Relaxed point defects in SrBi2Ta2O9 (I4/mmm)

Each is one defect in a periodic cell, named by the atoms that it adds and removes. Nearby atoms may have rearranged, and its site needn't be the most stable one. Unless it was free, the lattice is the bulk crystal's, which may come from another functional.

One O vacancy (Bi18O80Sr9Ta18, charge +2), loosely relaxed in r2SCAN:
125
Lattice="11.7142 0 0 0 11.7142 0 5.8571 5.8571 12.3366" pbc="T T T"
O 3.79 1.924 1.55
O 11.862 1.923 1.547
O 1.968 7.793 1.649
O 7.824 9.769 1.619
O 5.824 3.862 1.721
O 9.828 3.863 1.72
O 7.825 5.746 1.842
O 1.969 3.87 1.945
O 3.924 5.856 1.924
O 11.726 5.854 1.927
O 1.969 11.702 1.892
O 5.832 11.701 1.87
O 9.82 11.7 1.872
O 3.939 9.713 2.031
O 11.711 9.715 2.028
Ta 5.844 1.943 2.053
Ta 9.806 1.942 2.051
Ta 5.881 5.818 2.117
Ta 9.769 5.818 2.118
Ta 1.968 5.875 2.096
O 5.946 7.773 2.073
O 9.707 7.772 2.069
Ta 1.967 9.711 2.096
Ta 5.91 9.739 2.104
Ta 9.739 9.739 2.104
O 7.826 1.952 2.195
Ta 1.968 1.93 2.266
O 5.391 2.021 3.875
O 10.263 2.02 3.872
O 1.968 6.227 3.944
O 6.279 9.855 3.948
O 9.369 9.852 3.948
O 5.916 5.511 3.966
O 9.728 5.515 3.968
O 1.965 9.367 3.952
O 1.965 13.592 4.071
Bi 4.102 3.936 4.943
Bi 11.549 3.936 4.945
Bi 7.825 4.132 4.916
Bi 3.707 7.859 4.889
Bi 11.941 7.859 4.889
Bi 7.824 8.066 4.892
Bi 7.825 11.564 4.894
Bi 3.954 11.936 4.989
Bi 11.696 11.935 4.988
O 13.682 3.972 6.081
O 7.823 5.928 6.138
O 5.875 7.892 6.083
O 9.773 7.891 6.083
O 3.895 9.792 6.092
O 11.753 9.791 6.093
O 5.855 11.768 6.144
O 9.794 11.769 6.142
O 7.825 13.699 6.078
O 5.896 3.935 6.214
O 9.753 3.933 6.213
O 3.938 5.911 6.163
O 11.711 5.912 6.164
O 13.682 7.841 6.229
O 7.825 9.828 6.226
O 13.682 11.787 6.166
O 3.917 13.748 6.222
O 11.734 13.748 6.222
Bi 5.839 6.078 7.318
Bi 9.81 6.078 7.319
Bi 13.682 5.711 7.408
Bi 5.69 9.791 7.36
Bi 9.956 9.791 7.358
Bi 13.682 9.995 7.391
Bi 6.084 13.716 7.416
Bi 9.566 13.715 7.419
Bi 13.682 13.923 7.411
O 7.829 7.734 8.233
O 11.786 11.376 8.338
O 15.58 11.369 8.339
O 12.135 3.995 8.358
O 15.231 3.996 8.357
O 4.4 7.874 8.431
O 11.243 7.87 8.433
O 7.828 12.087 8.362
O 7.824 15.226 8.354
Ta 7.825 7.787 10.038
O 13.68 7.806 10.11
Ta 7.825 11.732 10.209
Ta 11.739 11.676 10.187
Ta 15.625 11.675 10.189
O 11.8 13.63 10.236
O 15.565 13.629 10.234
Ta 7.824 15.569 10.21
Ta 11.766 15.596 10.199
Ta 15.596 15.596 10.2
Ta 11.7 7.799 10.255
Ta 15.662 7.8 10.254
O 5.853 15.57 10.28
O 9.796 15.568 10.277
O 7.826 5.845 10.414
O 11.686 5.842 10.439
O 15.675 5.843 10.437
O 7.825 9.727 10.361
O 5.868 11.708 10.375
O 9.782 11.709 10.379
O 13.682 11.603 10.468
O 11.679 9.72 10.582
O 15.682 9.718 10.586
O 7.823 13.65 10.656
O 13.682 15.624 10.685
O 6.003 7.779 10.757
O 9.645 7.781 10.762
O 11.929 7.715 12.322
O 15.433 7.713 12.322
Sr 13.681 9.752 12.322
Sr 5.852 9.858 12.322
Sr 9.799 9.861 12.323
O 7.824 11.576 12.32
O 11.69 11.817 12.322
O 15.675 11.816 12.32
Sr 9.802 13.633 12.32
Sr 13.682 13.605 12.321
Sr 17.561 13.633 12.321
O 11.575 15.5 12.322
O 15.787 15.501 12.322
O 7.827 15.693 12.321
Sr 9.824 17.435 12.322
Sr 17.54 17.436 12.322
Sr 13.681 17.554 12.32

One O vacancy (Bi18O80Sr9Ta18), loosely relaxed in r2SCAN:
125
Lattice="11.7142 0 0 0 11.7142 0 5.8571 5.8571 12.3366" pbc="T T T"
O 2.079 1.746 0.002
Sr 7.889 3.848 0.012
Sr 3.923 3.867 0.016
O 9.964 5.821 0.008
Sr 0.05 7.792 0.012
Sr 3.88 7.831 0.042
Sr 7.902 7.866 0.023
O 2.05 9.843 0.013
O 9.719 9.752 0.001
O 5.878 11.7 1.547
O 7.823 5.858 1.609
O 11.759 1.981 1.719
O 1.996 3.897 1.68
O 11.77 9.699 1.791
O 9.888 11.708 1.842
O 3.938 1.965 1.917
O 9.759 3.893 1.942
O 3.993 5.819 1.944
O 2.023 7.768 1.876
O 9.774 7.81 1.918
O 3.938 9.748 1.898
O 7.865 1.856 2.003
O 5.958 3.877 2.004
O 5.924 7.812 2.034
O 7.861 9.812 1.982
Ta 5.889 1.902 2.09
Ta 9.82 1.937 2.115
Ta 1.964 1.962 2.109
Ta 1.993 5.819 2.112
O 11.735 5.846 2.062
Ta 9.761 5.855 2.12
Ta 5.89 9.793 2.089
Ta 9.818 9.772 2.133
Ta 5.933 5.849 2.177
Ta 1.973 9.742 2.152
O 1.959 11.705 2.15
O 9.363 5.859 3.947
O 5.862 10.182 3.913
O 5.864 13.253 3.923
O 13.546 2.306 3.95
O 2.111 5.604 3.962
O 6.227 5.835 3.997
O 1.938 9.507 4.014
O 10.033 9.851 3.99
O 10.086 13.597 3.972
Bi 3.634 3.993 4.93
Bi 7.759 4.088 4.937
Bi 7.492 11.747 4.891
Bi 11.689 3.753 4.962
Bi 7.792 7.653 4.952
Bi 3.63 7.911 5.012
Bi 3.933 11.682 4.993
Bi 11.46 11.757 4.981
Bi 11.669 8.056 5.054
O 5.823 3.943 6.093
O 11.617 5.859 6.083
O 5.84 7.771 6.108
O 3.966 9.759 6.114
O 7.69 9.766 6.102
O 13.631 11.795 6.139
O 7.712 13.685 6.12
O 9.705 3.89 6.178
O 13.574 3.928 6.222
O 3.845 5.863 6.169
O 7.784 5.865 6.235
O 13.552 7.72 6.179
O 9.697 7.838 6.212
O 5.768 11.75 6.244
O 9.673 11.76 6.22
O 3.856 13.706 6.154
O 11.601 9.857 6.327
O 11.647 13.666 6.287
Bi 5.662 5.896 7.373
Bi 9.884 5.873 7.43
Bi 13.395 5.919 7.433
Bi 5.769 9.611 7.374
Bi 9.413 9.831 7.433
Bi 13.665 13.58 7.43
Bi 9.499 13.729 7.375
Bi 5.757 13.872 7.364
Bi 13.282 10.354 7.821
O 4.293 7.725 8.349
O 7.89 11.545 8.335
O 7.77 15.359 8.34
O 11.646 4.324 8.375
O 11.646 7.34 8.377
O 7.743 8.12 8.382
O 15.265 11.816 8.398
O 4.187 15.565 8.359
O 11.802 13.63 10.055
O 7.854 5.841 10.212
Ta 7.826 7.817 10.23
Ta 11.747 7.761 10.222
Ta 15.678 7.803 10.189
O 11.832 9.739 10.167
Ta 7.828 11.687 10.202
O 9.849 11.658 10.198
Ta 15.632 11.726 10.246
Ta 7.832 15.59 10.193
Ta 11.74 15.644 10.212
Ta 15.677 15.618 10.22
O 13.722 7.694 10.262
O 5.882 11.694 10.292
Ta 11.758 11.725 10.333
O 13.715 15.638 10.299
O 9.802 7.83 10.421
O 15.627 9.753 10.365
O 9.797 15.561 10.435
O 15.741 5.842 10.453
O 7.884 13.622 10.479
O 15.661 13.665 10.492
O 5.911 7.826 10.605
O 7.866 9.759 10.622
O 5.92 15.565 10.563
O 11.734 5.831 10.718
O 13.708 11.704 10.683
O 11.595 11.712 12.246
Sr 13.773 5.856 12.316
O 15.539 7.841 12.315
O 11.821 8.002 12.292
Sr 5.872 9.769 12.33
O 7.876 11.76 12.318
O 11.8 15.353 12.285
Sr 5.916 17.55 12.332
Sr 9.734 17.54 12.319

One O vacancy (Bi18O80Sr9Ta18, charge +1, atomic moments summing to 0.5 μB), loosely relaxed in r2SCAN:
125
Lattice="11.7142 0 0 0 11.7142 0 5.8571 5.8571 12.3366" pbc="T T T"
Sr 7.897 3.85 0.013
Sr 0.004 3.917 0.002
Sr 3.9 3.868 0.032
O 9.941 5.837 0.017
Sr 0.04 7.788 0.003
Sr 3.867 7.837 0.031
Sr 7.9 7.859 0.018
O 9.699 9.754 0.003
Sr 0.043 11.695 0
O 5.871 11.705 1.549
O 7.804 5.855 1.622
O 11.751 1.984 1.729
O 1.987 3.904 1.721
O 11.761 9.703 1.768
O 3.928 1.961 1.918
O 9.748 3.894 1.937
O 3.989 5.823 1.932
O 2.014 7.775 1.86
O 9.759 7.808 1.916
O 3.926 9.755 1.89
O 9.875 11.705 1.89
O 7.851 1.862 2.03
O 5.943 3.88 2.025
O 5.912 7.817 2.037
O 7.849 9.817 2.014
Ta 5.881 1.906 2.088
Ta 9.813 1.939 2.131
Ta 1.954 1.96 2.118
Ta 1.986 5.833 2.121
O 11.728 5.847 2.088
Ta 9.755 5.855 2.112
Ta 1.962 9.743 2.149
Ta 5.878 9.795 2.092
Ta 9.814 9.765 2.133
O 1.949 11.707 2.139
Ta 5.924 5.854 2.201
O 5.801 10.177 3.927
O 5.819 13.227 3.929
O 10.086 1.919 3.99
O 13.546 2.276 3.966
O 2.148 5.69 3.985
O 6.198 5.848 4.021
O 9.346 5.865 3.952
O 13.606 9.507 4.003
O 10.066 9.777 3.996
Bi 3.627 3.998 4.949
Bi 7.775 4.119 4.945
Bi 4.03 11.734 4.932
Bi 7.532 11.748 4.908
Bi 11.699 3.723 4.974
Bi 7.808 7.662 4.951
Bi 3.661 7.867 5.015
Bi 11.65 8.065 5.012
Bi 11.499 11.742 4.987
O 5.826 3.954 6.106
O 11.649 5.866 6.085
O 5.82 7.812 6.106
O 7.718 9.77 6.102
O 13.624 11.757 6.135
O 7.723 13.667 6.117
O 9.717 3.898 6.189
O 13.591 3.907 6.242
O 3.858 5.881 6.162
O 7.773 5.887 6.247
O 9.714 7.842 6.202
O 3.862 9.774 6.171
O 5.792 11.721 6.229
O 9.701 11.742 6.227
O 3.868 13.691 6.151
O 13.583 7.819 6.25
O 11.686 9.84 6.299
O 11.668 13.649 6.299
Bi 5.671 5.904 7.374
Bi 9.915 5.886 7.431
Bi 5.832 9.633 7.4
Bi 9.423 9.827 7.447
Bi 13.702 13.543 7.416
Bi 9.503 13.737 7.375
Bi 5.78 13.896 7.383
Bi 13.369 5.891 7.462
Bi 13.635 10.003 7.458
O 7.882 11.48 8.346
O 7.733 15.344 8.334
O 4.198 15.569 8.35
O 11.668 4.353 8.373
O 11.674 7.353 8.373
O 4.231 7.79 8.351
O 7.71 8.175 8.384
O 15.324 11.739 8.369
O 11.819 9.767 10.111
O 11.782 13.631 10.053
O 7.844 5.85 10.183
Ta 7.816 7.822 10.238
Ta 11.739 7.774 10.226
Ta 15.67 7.801 10.202
Ta 7.82 11.683 10.217
O 9.83 11.671 10.226
Ta 15.627 11.715 10.223
Ta 7.82 15.595 10.194
Ta 11.736 15.637 10.218
Ta 15.67 15.615 10.211
O 13.71 7.731 10.275
O 5.872 11.695 10.308
O 13.709 15.641 10.293
O 15.718 5.844 10.434
O 9.793 7.845 10.394
O 15.618 9.753 10.413
Ta 11.749 11.71 10.368
O 9.789 15.57 10.403
O 7.866 13.623 10.471
O 15.645 13.66 10.459
O 5.897 7.823 10.599
O 7.85 9.759 10.646
O 13.696 11.718 10.64
O 5.906 15.575 10.565
O 11.727 5.844 10.71
Sr 13.763 5.851 12.317
O 7.928 7.614 12.333
O 15.527 7.815 12.335
O 11.802 8.026 12.292
O 11.596 11.723 12.25
O 7.857 11.756 12.331
O 11.794 15.365 12.282
O 7.906 15.709 12.326
Sr 9.729 17.542 12.315

One interstitial Na atom (Bi18NaO81Sr9Ta18, charge +1), loosely relaxed in r2SCAN:
127
Lattice="11.7142 0 0 0 11.7142 0 5.8571 5.8571 12.3366" pbc="T T T"
Sr 7.754 3.944 0.008
Sr 3.879 7.831 -0.001
Sr 11.687 7.797 0.022
O 9.727 3.945 1.623
O 7.774 9.749 1.646
O 3.872 1.95 1.737
O 3.887 5.91 1.706
O 5.87 11.748 1.712
O 1.927 7.85 1.785
O 5.855 7.855 1.802
O 11.669 9.781 1.787
O 11.719 2.025 1.867
O 1.979 3.932 1.936
O 7.779 5.934 1.914
O 1.887 11.741 1.855
O 7.791 2.007 1.965
O 11.711 5.877 1.99
O 9.731 7.825 1.968
Ta 5.817 9.822 2.043
Ta 1.957 1.972 2.113
Ta 5.82 1.972 2.112
Ta 9.764 2.021 2.113
O 5.81 3.937 2.086
Ta 9.766 5.84 2.112
Ta 1.961 5.884 2.128
Ta 5.805 5.877 2.1
Ta 1.915 9.786 2.131
Ta 9.734 9.814 2.06
O 9.742 11.774 2.089
O 3.878 9.817 2.177
Na 7.742 7.944 3.155
O 9.883 2.396 3.948
O 9.364 9.732 3.919
O 6.229 9.82 3.89
O 5.527 13.487 3.943
O 2.028 1.916 3.964
O 9.668 5.618 3.964
O 2.152 6.006 3.962
O 5.728 6.144 3.951
O 13.352 9.814 3.975
Bi 11.691 3.778 4.912
Bi 7.828 11.329 4.868
Bi 11.9 11.628 4.926
Bi 4.023 11.796 4.916
Bi 3.92 3.777 4.965
Bi 8.083 3.939 4.982
Bi 4.047 7.56 4.98
Bi 11.839 7.834 5.032
Bi 7.847 7.692 5.877
O 5.842 3.783 6.104
O 11.836 5.805 6.112
O 3.895 9.778 6.106
O 5.864 11.632 6.138
O 9.844 11.683 6.098
O 11.793 13.632 6.141
O 7.911 13.694 6.113
O 13.715 3.831 6.192
O 9.92 3.902 6.229
O 3.95 5.737 6.185
O 13.705 7.776 6.203
O 11.733 9.778 6.159
O 13.694 11.722 6.174
O 3.879 13.604 6.198
O 5.699 7.802 6.448
O 10.031 7.785 6.42
O 7.851 5.577 6.476
O 7.894 9.876 6.457
Bi 13.692 13.626 7.339
Bi 13.636 5.786 7.425
Bi 13.887 9.72 7.449
Bi 9.764 13.467 7.39
Bi 6.127 13.616 7.382
Bi 5.58 9.79 7.525
Bi 9.965 9.916 7.477
Bi 5.815 5.414 7.561
Bi 10.167 5.765 7.584
O 7.87 7.768 8.155
O 11.424 11.798 8.321
O 11.868 4.295 8.38
O 11.881 7.357 8.417
O 15.468 8.293 8.415
O 15.531 11.321 8.369
O 8.008 12.124 8.375
O 7.338 15.387 8.422
O 4.134 15.629 8.355
Ta 7.809 7.82 10.063
O 9.725 15.693 10.097
O 15.612 5.913 10.232
Ta 11.73 7.795 10.246
O 7.89 9.798 10.184
O 11.613 9.759 10.173
O 5.848 11.732 10.246
Ta 11.677 11.728 10.198
Ta 15.604 11.695 10.241
Ta 7.815 11.753 10.232
Ta 15.633 15.629 10.225
O 7.693 5.87 10.289
O 9.754 7.738 10.334
O 5.85 7.928 10.272
Ta 15.612 7.865 10.261
O 13.627 11.704 10.342
O 15.557 13.672 10.316
Ta 7.774 15.609 10.26
Ta 11.706 15.668 10.257
O 11.718 13.709 10.358
O 13.662 7.885 10.52
O 13.662 15.652 10.473
O 9.747 11.779 10.585
O 7.791 13.701 10.635
O 11.719 5.877 10.706
O 15.614 9.799 10.733
O 5.822 15.635 10.662
O 7.763 7.874 12.185
Sr 13.652 13.655 12.244
Sr 5.882 5.912 12.311
Sr 9.7 5.926 12.295
Sr 13.705 5.906 12.332
O 15.657 7.649 12.332
O 11.699 8.036 12.327
Sr 5.906 9.754 12.316
Sr 9.712 9.758 12.284
O 7.656 11.622 12.289
O 11.779 11.634 12.289
O 15.629 11.905 12.302
O 11.447 15.571 12.289
O 7.985 15.741 12.321
O 15.57 15.733 12.323

One interstitial H atom (Bi8HO36Sr4Ta8), relaxed in r2SCAN with the lattice free:
57
Lattice="-1.9434 1.9762 12.5441 -5.9327 -1.9737 -12.5604 -1.9409 -5.8996 12.5399" pbc="T T T"
Bi -5.998 -2.348 -7.522
O -4.14 -2.029 -6.294
O -6.006 -1.565 -3.974
O -5.808 -3.869 -2.136
Ta -5.845 -1.903 -2.118
O -3.851 -1.889 -2.097
Sr -7.779 -3.907 -0.059
O -5.958 -5.654 -0.045
O -5.676 -2.058 -0.021
O -2.043 -1.703 -0.025
O -5.841 0.075 1.648
O -7.808 -1.921 1.743
Ta -1.907 -1.902 1.888
Ta -5.824 -5.863 2.03
O -7.787 -5.818 2.034
O -1.874 0.068 2.05
O -5.802 -3.872 2.078
Ta -5.84 -1.906 2.057
O -3.853 -1.88 2.069
O -5.491 -6.077 3.907
O -1.669 -2.144 3.949
O -5.983 -1.541 3.915
H -2.439 -2.115 4.53
Bi -4.072 -4.452 4.943
Bi -4.371 -0.147 4.944
Bi -8.203 -4.165 4.991
O -8.018 -5.994 6.23
O -5.93 -4.191 6.219
O -2.112 -4.014 6.22
O -7.857 -2.206 6.186
O -4.058 -2.047 6.177
O -1.933 -0.237 6.257
Bi -6.288 -6.076 7.549
Bi -6.019 -2.435 7.469
Bi -2.364 -2.201 7.513
O -7.422 -4.081 8.541
O -3.538 -0.148 8.527
O -4.018 -3.538 8.557
O -3.811 -5.843 10.4
Ta -7.762 -3.882 10.4
Ta -3.841 -3.872 10.43
O -1.849 -3.85 10.411
Ta -3.827 0.044 10.363
O -7.774 -5.82 10.808
O -5.785 -3.874 10.795
O -3.835 -1.878 10.819
O -1.867 0.064 10.816
Sr -9.731 -5.813 12.485
Sr -5.821 -5.823 12.483
O -3.639 -4.022 12.492
Sr -5.842 -1.918 12.482
O -5.787 -3.873 14.197
O -3.847 -1.885 14.182
Ta -3.847 -3.861 14.593
O -4.023 -3.566 16.452
O -5.895 -4.17 18.787
Bi -4.039 -4.397 20.041

One interstitial F atom (Bi18FO81Sr9Ta18, charge -1), loosely relaxed in r2SCAN:
127
Lattice="11.7142 0 0 0 11.7142 0 5.8571 5.8571 12.3366" pbc="T T T"
O 9.75 1.806 0.028
Sr 3.922 3.908 0.006
Sr 7.77 3.94 0.007
Sr 11.702 3.941 0.005
O 1.734 5.965 0.004
O 9.864 5.972 0.018
Sr 3.86 7.825 0.013
Sr 11.681 7.808 0.01
O 9.731 9.891 0.026
O 7.741 9.828 1.521
O 11.725 9.785 1.578
O 5.85 11.765 1.561
O 1.957 3.931 1.725
O 9.72 3.938 1.731
O 3.898 5.9 1.711
O 7.768 5.895 1.834
O 3.882 1.951 1.888
O 7.796 2.006 1.929
O 11.691 2.017 1.875
O 1.932 7.822 1.923
O 9.735 7.828 1.941
O 5.837 7.868 1.926
O 3.865 9.841 2.002
Ta 5.861 9.825 2.017
O 1.864 11.748 2.005
Ta 5.844 1.939 2.105
Ta 1.939 1.983 2.113
Ta 9.754 1.986 2.138
O 5.804 3.919 2.103
Ta 9.73 5.848 2.141
Ta 1.953 5.854 2.114
Ta 5.829 5.881 2.124
Ta 1.907 9.776 2.105
Ta 9.749 9.762 2.144
O 11.697 5.85 2.172
O 9.705 11.732 2.183
F 8.408 9.497 3.71
O 10.696 9.719 3.858
O 5.855 10.218 3.871
O 5.805 13.25 3.935
O 1.918 2.235 3.965
O 9.802 2.321 3.989
O 2.294 5.737 3.955
O 9.455 5.741 3.995
O 5.731 6.028 3.987
O 13.412 9.744 3.97
Bi 3.758 3.862 4.943
Bi 11.76 7.958 4.9
Bi 11.794 11.395 4.863
Bi 4.104 11.628 4.886
Bi 7.606 11.589 4.901
Bi 11.729 3.684 4.98
Bi 8.036 3.809 5.009
Bi 3.963 7.538 4.967
Bi 7.808 7.503 5.026
O 5.826 3.806 6.095
O 11.762 5.795 6.104
O 9.776 7.773 6.126
O 3.965 9.701 6.094
O 9.785 11.573 6.058
O 13.684 3.832 6.248
O 3.924 5.742 6.214
O 5.84 7.732 6.219
O 13.734 7.756 6.176
O 7.746 9.716 6.17
O 5.846 11.649 6.23
O 13.708 11.618 6.158
O 3.894 13.606 6.159
O 7.817 13.596 6.196
O 11.753 13.618 6.227
O 9.83 3.857 6.268
O 7.8 5.698 6.3
O 11.788 9.678 6.26
Bi 13.734 13.448 7.347
Bi 13.51 5.805 7.433
Bi 5.866 9.551 7.427
Bi 9.61 9.71 7.382
Bi 13.891 9.681 7.382
Bi 9.829 13.301 7.406
Bi 5.88 13.749 7.4
Bi 5.867 5.525 7.477
Bi 10.038 5.777 7.452
O 11.456 11.824 8.346
O 11.792 4.37 8.375
O 11.751 7.396 8.382
O 7.786 8.149 8.364
O 15.615 8.126 8.378
O 8.18 11.589 8.389
O 15.404 11.614 8.359
O 4.246 15.54 8.402
O 7.307 15.519 8.359
O 9.718 15.741 10.075
O 7.676 5.887 10.242
Ta 7.798 7.839 10.215
Ta 11.713 7.794 10.23
Ta 15.617 7.853 10.227
O 11.664 9.763 10.21
O 5.854 11.708 10.201
Ta 7.822 11.706 10.241
Ta 11.675 11.723 10.212
Ta 15.598 11.712 10.211
Ta 7.778 15.622 10.198
Ta 11.697 15.669 10.238
O 15.648 5.894 10.276
O 11.691 13.719 10.324
Ta 15.649 15.627 10.259
O 9.749 7.768 10.4
O 13.663 7.85 10.439
O 7.836 13.674 10.388
O 13.665 15.658 10.426
O 5.841 7.93 10.454
O 13.623 11.736 10.451
O 15.577 13.673 10.452
O 7.842 9.79 10.613
O 15.574 9.799 10.637
O 11.731 5.889 10.72
O 9.754 11.751 10.658
O 5.849 15.605 10.673
Sr 5.857 5.893 12.324
Sr 9.715 5.876 12.325
Sr 13.728 5.91 12.314
O 7.806 7.7 12.314
O 11.703 8.068 12.322
O 11.76 11.672 12.319
Sr 13.653 13.658 12.32
O 11.433 15.52 12.254
O 8.004 15.687 12.265

One interstitial F atom (Bi18FO81Sr9Ta18, charge +1), loosely relaxed in r2SCAN:
127
Lattice="11.7142 0 0 0 11.7142 0 5.8571 5.8571 12.3366" pbc="T T T"
Sr 7.754 3.92 0
Sr 7.811 7.809 0.038
Sr 11.695 7.759 -0.001
Sr 3.917 7.861 0.002
Sr 7.863 11.697 0
O 9.746 3.909 1.583
O 3.905 5.865 1.579
O 11.707 9.751 1.582
O 5.866 11.708 1.578
O 7.805 1.955 1.823
O 11.713 2.017 1.847
O 1.946 7.809 1.834
O 3.892 1.88 1.891
O 2.014 3.896 1.867
O 7.78 5.816 1.941
O 5.807 7.834 1.944
O 9.802 7.782 1.94
O 7.831 9.798 1.936
O 1.877 11.72 1.862
Ta 5.849 1.923 2.07
Ta 1.944 1.951 2.149
Ta 9.763 1.978 2.067
O 5.81 3.886 2.05
Ta 9.737 5.811 2.14
O 11.727 5.813 2.053
Ta 1.977 5.851 2.07
Ta 5.81 5.879 2.132
Ta 9.806 9.738 2.136
Ta 1.923 9.77 2.07
O 3.884 9.804 2.052
Ta 5.878 9.809 2.135
O 9.792 11.729 2.05
O 9.731 2.352 3.916
O 2.362 5.876 3.917
O 5.372 5.865 3.948
F 7.799 7.817 3.948
O 13.259 9.742 3.919
O 5.866 10.244 3.948
O 5.891 13.254 3.919
O 1.901 1.945 3.983
O 9.736 5.386 3.953
O 10.236 9.742 3.95
Bi 11.633 3.846 4.903
Bi 8.078 3.914 4.891
Bi 3.866 4.032 4.885
Bi 3.914 7.569 4.903
Bi 11.705 8.073 4.896
Bi 11.781 11.621 4.9
Bi 7.568 11.713 4.899
Bi 4.031 11.762 4.884
Bi 7.811 7.809 5.975
O 5.816 3.866 6.081
O 11.76 5.813 6.083
O 13.672 7.812 6.146
O 3.866 9.805 6.08
O 9.806 11.76 6.083
O 7.813 13.664 6.148
O 9.811 3.897 6.225
O 13.689 3.898 6.158
O 3.903 5.818 6.221
O 11.72 9.807 6.226
O 5.821 11.718 6.223
O 13.648 11.723 6.165
O 3.903 13.642 6.155
O 11.727 13.689 6.172
O 7.767 5.757 6.27
O 9.864 7.765 6.268
O 5.758 7.859 6.268
O 7.855 9.863 6.27
Bi 13.685 13.667 7.257
Bi 13.526 5.868 7.396
Bi 13.816 9.761 7.397
Bi 9.758 13.521 7.403
Bi 5.865 13.812 7.393
Bi 5.795 5.486 7.557
Bi 10.135 5.788 7.554
Bi 5.491 9.829 7.553
Bi 9.834 10.136 7.557
O 7.803 7.815 8.215
O 11.771 4.33 8.357
O 11.783 7.332 8.376
O 15.557 8.283 8.376
O 15.565 11.292 8.354
O 8.282 11.777 8.377
O 11.291 11.765 8.358
O 4.321 15.567 8.353
O 7.333 15.552 8.376
Ta 7.808 7.81 10.133
O 15.673 5.875 10.183
Ta 11.716 7.778 10.233
Ta 15.612 7.841 10.234
O 11.643 9.741 10.183
O 5.875 11.642 10.177
Ta 7.839 11.717 10.234
Ta 11.674 11.73 10.242
Ta 15.602 11.678 10.241
Ta 7.778 15.616 10.234
Ta 15.657 15.603 10.24
O 9.739 15.692 10.175
Ta 11.73 15.657 10.243
O 7.681 5.857 10.323
O 9.759 7.68 10.315
O 5.855 7.925 10.335
O 7.926 9.759 10.329
O 13.638 11.708 10.285
O 15.628 13.64 10.28
O 11.695 13.692 10.288
O 13.69 15.615 10.294
O 13.662 7.813 10.447
O 7.808 13.666 10.445
O 11.743 5.851 10.712
O 15.588 9.767 10.708
O 9.763 11.736 10.714
O 5.849 15.593 10.708
O 7.819 7.807 12.22
Sr 5.876 5.899 12.311
Sr 9.718 5.882 12.316
O 15.651 7.603 12.291
O 11.657 8.014 12.294
Sr 5.894 9.743 12.313
Sr 9.735 9.718 12.316
O 7.598 11.674 12.293
O 11.861 11.675 12.29
O 15.655 11.865 12.286
O 11.667 15.467 12.29
O 8.014 15.659 12.29
O 15.468 15.652 12.289

One interstitial F atom (Bi18FO81Sr9Ta18, atomic moments summing to 0.9 μB), loosely relaxed in r2SCAN:
127
Lattice="11.7142 0 0 0 11.7142 0 5.8571 5.8571 12.3366" pbc="T T T"
O 9.735 1.807 0.024
Sr 3.904 3.905 0.008
Sr 7.759 3.936 0.006
Sr 11.698 3.94 0.007
O 1.732 5.957 0.003
O 9.856 5.974 0.011
Sr 3.849 7.82 0.001
O 9.722 9.908 0.029
O 7.728 9.799 1.57
O 11.698 9.78 1.612
O 5.844 11.752 1.577
O 9.714 3.941 1.725
O 3.88 5.901 1.719
O 1.941 3.934 1.758
O 7.751 5.878 1.832
O 3.867 1.932 1.897
O 7.784 2.014 1.941
O 11.68 2.012 1.871
O 1.918 7.832 1.926
O 9.679 7.83 1.928
O 5.809 7.863 1.918
Ta 5.849 9.815 2.026
Ta 9.7 9.776 2.023
O 3.859 9.853 2.008
O 1.833 11.742 2.027
Ta 5.832 1.937 2.109
Ta 1.927 1.979 2.119
Ta 9.745 1.991 2.134
O 5.77 3.913 2.121
Ta 1.943 5.859 2.12
Ta 5.815 5.875 2.123
Ta 9.719 5.854 2.135
Ta 1.942 9.777 2.134
O 11.683 5.875 2.161
O 9.681 11.738 2.168
O 10.888 9.689 3.643
F 8.66 9.633 3.796
O 5.895 10.169 3.884
O 5.794 13.235 3.942
O 1.892 2.217 3.978
O 9.807 2.331 3.99
O 9.451 5.731 3.991
O 2.269 5.783 3.968
O 5.722 6.045 3.989
O 13.48 9.745 4
Bi 11.877 11.474 4.927
Bi 4.118 11.629 4.903
Bi 7.611 11.612 4.901
Bi 11.738 3.665 4.971
Bi 8.067 3.82 4.986
Bi 3.775 3.857 4.955
Bi 3.98 7.53 4.958
Bi 7.81 7.527 5.003
Bi 11.864 7.851 4.958
O 9.8 11.563 6.037
O 5.829 3.812 6.091
O 11.779 5.801 6.12
O 9.792 7.776 6.09
O 3.979 9.7 6.114
O 3.926 5.744 6.217
O 5.856 7.723 6.22
O 13.746 7.738 6.207
O 7.755 9.71 6.164
O 11.769 9.673 6.208
O 13.724 11.63 6.174
O 5.855 11.652 6.244
O 3.902 13.603 6.161
O 7.826 13.6 6.19
O 11.766 13.591 6.219
O 13.684 3.83 6.256
O 9.842 3.865 6.265
O 7.803 5.73 6.267
Bi 5.889 5.556 7.441
Bi 5.887 9.555 7.425
Bi 9.638 9.689 7.366
Bi 13.923 9.675 7.408
Bi 9.823 13.285 7.41
Bi 13.761 13.46 7.372
Bi 5.91 13.747 7.387
Bi 10.037 5.779 7.452
Bi 13.53 5.776 7.459
O 11.457 11.814 8.34
O 11.773 4.364 8.382
O 11.731 7.401 8.38
O 7.801 8.119 8.356
O 15.598 8.14 8.379
O 8.179 11.619 8.379
O 15.372 11.607 8.364
O 4.178 15.535 8.366
O 7.334 15.537 8.354
O 9.705 15.732 10.13
Ta 7.794 7.84 10.209
Ta 11.701 7.792 10.227
Ta 15.608 7.851 10.232
O 11.656 9.759 10.22
O 5.843 11.718 10.193
Ta 7.814 11.708 10.231
Ta 11.664 11.715 10.208
Ta 15.589 11.713 10.221
Ta 7.76 15.624 10.198
Ta 15.634 15.625 10.209
Ta 11.686 15.664 10.246
O 7.672 5.887 10.264
O 15.635 5.891 10.27
O 11.685 13.713 10.321
O 9.74 7.768 10.417
O 13.653 7.846 10.438
O 5.834 7.919 10.449
O 7.817 13.678 10.402
O 13.657 15.659 10.438
O 13.611 11.732 10.463
O 15.561 13.679 10.454
O 7.826 9.791 10.593
O 15.569 9.798 10.634
O 9.744 11.753 10.648
O 5.822 15.603 10.644
O 11.717 5.888 10.716
Sr 5.865 5.905 12.31
Sr 9.703 5.876 12.318
Sr 13.698 5.92 12.305
O 7.795 7.712 12.325
O 11.696 8.056 12.335
O 11.737 11.669 12.323
Sr 13.62 13.635 12.305
Sr 17.547 13.657 12.333
O 11.443 15.516 12.263
O 7.941 15.695 12.298
